Relaxed structures: InP/InAs0.0625P0.9375 on InP(001)

Each layer is strained to the substrate's lattice, and an alloy is one quasirandom cell.

A superlattice of the two layers (As2In48P46), relaxed in r2SCAN:
96
Lattice="8.3226 0 0 0 8.3226 0 0 0 35.3827" pbc="T T T"
In -0.001 0 0.734
In 4.162 0 0.734
In 4.17 4.161 0.747
In 8.314 4.161 0.747
P 2.081 0 2.205
P 6.242 0 2.208
P 2.081 4.161 2.208
P 6.242 4.161 2.224
In 2.081 2.08 3.678
In 6.242 2.078 3.683
In 2.081 6.242 3.678
In 6.242 6.244 3.683
P 0.001 2.08 5.151
P 4.16 2.08 5.151
P 0.001 6.243 5.151
P 4.16 6.243 5.151
In 0.001 0 6.622
In 4.161 0 6.622
In 0 4.161 6.62
In 4.161 4.161 6.62
P 2.081 0 8.092
P 6.242 0 8.092
P 2.081 4.161 8.091
P 6.242 4.161 8.091
In 2.081 2.08 9.561
In 6.242 2.081 9.562
In 2.081 6.242 9.561
In 6.242 6.242 9.562
P 0.001 2.08 11.032
P 4.16 2.08 11.032
P 0.001 6.243 11.032
P 4.16 6.243 11.032
In 0 0 12.504
In 4.161 0 12.504
In 0.002 4.161 12.499
In 4.159 4.161 12.499
P 2.081 0 13.977
P 6.242 0 13.975
P 2.081 4.161 13.975
P 6.242 4.161 13.959
In 2.081 2.082 15.447
In 6.242 2.09 15.435
In 2.081 6.241 15.447
In 6.242 6.233 15.435
P 4.168 2.091 16.912
P 8.316 2.091 16.912
P 4.168 6.232 16.912
P 8.316 6.232 16.912
In 4.203 0 18.363
In 8.281 0 18.363
In 4.164 4.161 18.402
In 8.32 4.161 18.402
As 2.081 0 19.877
P 6.242 0 19.88
P 2.081 4.161 19.874
P 6.242 4.161 19.877
In 2.081 2.121 21.389
In 6.242 2.082 21.353
In 2.081 6.202 21.389
In 6.242 6.24 21.353
P 4.17 2.087 22.841
P 8.314 2.087 22.841
P 4.17 6.236 22.841
P 8.314 6.236 22.841
In 0 0 24.306
In 4.161 0 24.306
In 4.167 4.161 24.316
In 8.317 4.161 24.316
P 2.081 0 25.781
P 6.242 0 25.781
P 2.081 4.161 25.782
P 6.242 4.161 25.782
In 6.242 2.086 27.247
In 6.242 6.236 27.247
In 2.081 2.08 27.256
In 2.081 6.242 27.256
P 4.167 2.089 28.722
P 8.317 2.089 28.722
P 4.167 6.233 28.722
P 8.317 6.233 28.722
In 4.202 0 30.174
In 8.282 0 30.174
In 4.163 4.161 30.211
In 8.321 4.161 30.211
As 2.081 0 31.688
P 6.242 0 31.69
P 2.081 4.161 31.685
P 6.242 4.161 31.686
In 2.081 2.122 33.201
In 6.242 2.083 33.162
In 2.081 6.201 33.201
In 6.242 6.239 33.162
P 4.172 2.088 34.653
P 8.312 2.088 34.653
P 4.172 6.235 34.653
P 8.312 6.235 34.653
